Relaxed structures from a DFT study of the Sc vacancy on Sc/Si-terminated CrB-type ScSi(010)

They can include metastable forms and reference structures, such as a clean host or a free molecule. Learned potentials proposed many of the starting structures, and made any amorphous part.

A slab (Sc31Si32), relaxed in r2SCAN with the first 16 atoms held:
63
Lattice="7.3267 -7.9832 0 7.3267 7.9832 0 0 0 23" pbc="T T F"
Sc 6.411 -5.987 6.5
Sc 2.748 -1.996 6.5
Sc 6.411 -1.996 6.5
Sc 10.074 -1.996 6.5
Sc 2.748 1.996 6.5
Sc 6.411 1.996 6.5
Sc 10.074 1.996 6.5
Sc 6.411 5.987 6.5
Si 4.579 -3.992 7.076
Si 8.243 -3.992 7.076
Si 0.916 0 7.076
Si 4.579 0 7.076
Si 8.243 0 7.076
Si 11.906 0 7.076
Si 4.579 3.992 7.076
Si 8.243 3.992 7.076
Si 6.413 -3.994 8.651
Si 10.072 -3.994 8.651
Si 2.747 0 8.665
Si 6.408 0 8.651
Si 10.077 0 8.651
Si 13.738 0 8.665
Si 6.413 3.994 8.651
Si 10.072 3.994 8.651
Sc 8.242 -5.99 9.23
Sc 4.577 -1.994 9.206
Sc 8.242 -1.992 9.203
Sc 11.908 -1.994 9.206
Sc 4.577 1.994 9.206
Sc 8.242 1.991 9.203
Sc 11.908 1.994 9.206
Sc 8.242 5.99 9.23
Sc 6.422 -3.993 11.405
Sc 10.063 -3.993 11.405
Sc 6.413 0 11.415
Sc 10.071 0 11.415
Sc 6.422 3.992 11.405
Sc 10.062 3.992 11.405
Sc 2.746 0 11.46
Sc 13.738 0 11.46
Si 8.242 -5.999 12.042
Si 4.572 -2.01 11.988
Si 8.242 -1.992 11.976
Si 11.912 -2.009 11.988
Si 4.572 2.009 11.988
Si 8.242 1.991 11.976
Si 11.912 2.009 11.988
Si 8.242 5.999 12.042
Si 6.406 -6.024 13.593
Si 2.751 -1.96 13.593
Si 6.409 -1.999 13.621
Si 10.075 -1.999 13.621
Si 2.752 1.959 13.593
Si 6.409 1.998 13.621
Si 10.075 1.998 13.621
Si 6.406 6.024 13.593
Sc 4.579 -3.992 14.023
Sc 8.242 -3.972 14.033
Sc 4.582 -0.001 14.05
Sc 8.242 0 14.029
Sc 11.902 0 14.05
Sc 4.579 3.991 14.023
Sc 8.242 3.971 14.033
